Relaxed crystal structures

AlV2O4 (R3m), relaxed in r2SCAN:
{"group": "R3m", "cell": {"a": 5.721, "c": 14.895}, "sites": [["Al", "3a", 0, 0, 0.128], ["V", "3a", 0, 0, 0.869], ["Al", "3a", 0, 0, 0.5031], ["V", "9b", 0.4934, 0.5066, 0.0001], ["O", "3a", 0, 0, 0.2463], ["O", "3a", 0, 0, 0.7416], ["O", "9b", 0.1738, 0.8262, 0.093], ["O", "9b", 0.8193, 0.1807, 0.9142]]}

AlV2O4 (P2/m), relaxed in r2SCAN:
{"group": "P2/m", "cell": {"a": 4.846, "b": 2.873, "c": 5.085, "beta": 107.08}, "sites": [["V", "1a", 0, 0, 0], ["V", "1e", 0.5, 0.5, 0], ["Al", "1f", 0, 0.5, 0.5], ["O", "2m", 0.7698, 0, 0.2782], ["O", "2n", 0.2111, 0.5, 0.2432]]}

AlV2O4 (Cmmm), relaxed in r2SCAN:
{"group": "Cmmm", "cell": {"a": 6.004, "b": 8.218, "c": 2.87}, "sites": [["Al", "2a", 0, 0, 0], ["V", "4f", 0.25, 0.25, 0.5], ["O", "4h", 0.2082, 0, 0.5], ["O", "4i", 0, 0.2298, 0]]}

AlV2O4 (Pmma), relaxed in r2SCAN:
{"group": "Pmma", "cell": {"a": 5.833, "b": 2.981, "c": 8.202}, "sites": [["V", "2a", 0, 0, 0], ["V", "2f", 0.25, 0.5, 0.2645], ["Al", "2e", 0.25, 0, 0.6272], ["O", "2f", 0.25, 0.5, 0.0138], ["O", "2f", 0.25, 0.5, 0.5127], ["O", "4i", 0.0022, 0, 0.2522]]}

AlV2O4 (Pmma), relaxed in r2SCAN+U:
{"group": "Pmma", "cell": {"a": 5.804, "b": 2.952, "c": 8.462}, "sites": [["V", "2a", 0, 0, 0], ["V", "2f", 0.25, 0.5, 0.2732], ["Al", "2e", 0.25, 0, 0.6303], ["O", "2f", 0.25, 0.5, 0.0233], ["O", "2f", 0.25, 0.5, 0.519], ["O", "4i", 0.0033, 0, 0.2508]]}

AlV2O4 (R-3m), relaxed in r2SCAN:
{"group": "R-3m", "cell": {"a": 5.829, "c": 28.555}, "sites": [["V", "3a", 0, 0, 0], ["V", "3b", 0, 0, 0.5], ["V", "18h", 0.496, 0.504, 0.2498], ["Al", "6c", 0, 0, 0.1862], ["Al", "6c", 0, 0, 0.3112], ["O", "6c", 0, 0, 0.124], ["O", "6c", 0, 0, 0.3734], ["O", "18h", 0.8335, 0.1665, 0.291], ["O", "18h", 0.8348, 0.1652, 0.7925]]}

AlV2O4 (Imma), relaxed in r2SCAN:
{"group": "Imma", "cell": {"a": 5.79, "b": 11.668, "c": 8.393}, "sites": [["V", "4a", 0, 0, 0], ["V", "4e", 0, 0.25, 0.9779], ["V", "8g", 0.25, 0.1238, 0.25], ["Al", "8h", 0, 0.1224, 0.6225], ["O", "4e", 0, 0.25, 0.2285], ["O", "4e", 0, 0.25, 0.7321], ["O", "8h", 0, 0.9995, 0.25], ["O", "16j", 0.2497, 0.1241, 1]]}

AlV2O4 (P21/m), relaxed in r2SCAN:
{"group": "P2_1/m", "cell": {"a": 5.835, "b": 3.003, "c": 16.295, "beta": 90.49}, "sites": [["V", "2e", 0.1197, 0.75, 0.0711], ["V", "2e", 0.6329, 0.75, 0.0684], ["V", "2e", 0.3628, 0.25, 0.1999], ["V", "2e", 0.8582, 0.25, 0.4343], ["Al", "2e", 0.864, 0.75, 0.2554], ["Al", "2e", 0.3686, 0.75, 0.3822], ["O", "2e", 0.3729, 0.25, 0.0674], ["O", "2e", 0.8786, 0.25, 0.0566], ["O", "2e", 0.1158, 0.75, 0.1952], ["O", "2e", 0.6112, 0.75, 0.1948], ["O", "2e", 0.8704, 0.25, 0.3119], ["O", "2e", 0.3613, 0.25, 0.3247], ["O", "2e", 0.1101, 0.75, 0.4418], ["O", "2e", 0.6359, 0.75, 0.4335]]}
